CaLaMn4Ge4 (P4/mmm)

CaLaMn4Ge4 was built from CaLaCo4Ge4 (P4/mmm; itself a constructed crystal) by replacing Co by Mn.

How was it computed?
Our DFT code relaxed the cell in PBEsol, with our DFT code's soft PAW datasets, plane waves to 420 eV, Gaussian smearing of 0.1 eV. A copy was also relaxed with the hybrid HSE06 (our DFT code) and the machine-learned potential PET-OMat-S.

Computing times, on virtual CPUs of a shared AMD EPYC server
Method | k-points | One run
PBEsol (our DFT code) | 9×9×3 | 69 s on 1 CPU
TASK (VASP) | 9×9×3 | not given
r2SCAN (our DFT code) | 9×9×3 | 60 s on 1 CPU
HSE06 (our DFT code) | 9×9×3 | 55 s on 16 CPUs
HSE03 (our DFT code) | 9×9×3 | 43 s on 16 CPUs
PET-OMat-S | n/a | under 1 s on 1 CPU
PBEsol+DMFT (w2dynamics) | 10×10×4 | not given
One run is the wall time to compute the 10-atom cell from scratch, at fixed geometry with those k-points, plus any analysis of its bands, orbitals and charges, which differs between methods. DMFT's k-points and times are for primitive cells, which can have fewer atoms, and one run covers its bands and all the iterations of its loop.

The formation energy's elemental references include antiferromagnetic fcc Mn. HSE06 tends to make a metal's bands too wide and its moments too large, so a GGA is often nearer to measurement. The density of states is a broadened average over interpolated bands, and can be 20% or more from the value at the Fermi level itself. Bulk CaLaMn4Ge4 was computed with parallel spins. At its relaxed geometry under PBEsol, the lower of two antiparallel starts ends within 15 meV per magnetic atom, so the true order is left open.

What does the calculation predict?
Property | PBEsol | HSE06 | PET-OMat-S
Formation energy (eV/atom) | −0.410 | n/a | −0.418
Spin moment per atom (μB) | 0.78 | 1.66 | n/a
Volume per atom (Å³) | 17.10 | n/a | 17.83
Bulk modulus (GPa) | 101 | n/a | 89
Density of states at E_F (states/eV per atom) | 0.68 | 0.24 | n/a
Shear modulus (GPa) | 57 | n/a | 51

It has no band gap in PBEsol, and the states at the Fermi level are mainly Mn d. It has none in HSE06 or HSE03 either. Dynamical mean-field theory (PBEsol+DMFT in w2dynamics; U = 6 eV and J = 0.76 eV on Mn d; no 4f states) describes the paramagnet at 600 K. Such results depend on U and J. The paramagnet is a bad metal, in which d electrons of Mn scatter too strongly to form quasiparticles, so it has no mass enhancement. It has unscreened d moments of up to 2.4 μB.

What is known of its stability?
At 0 K, PBEsol finds no imaginary vibration at the zone centre.

Where are the atoms?
{"space_group": "P4/mmm (No. 123)", "abc_angstrom": [3.959, 3.959, 10.908], "angles": [90, 90, 90], "sites": [["Ca", "1a", 0, 0, 0], ["Mn", "4i", 0, 0.5, 0.2463], ["Ge", "2g", 0, 0, 0.3706], ["Ge", "2h", 0.5, 0.5, 0.1212], ["La", "1d", 0.5, 0.5, 0.5]]}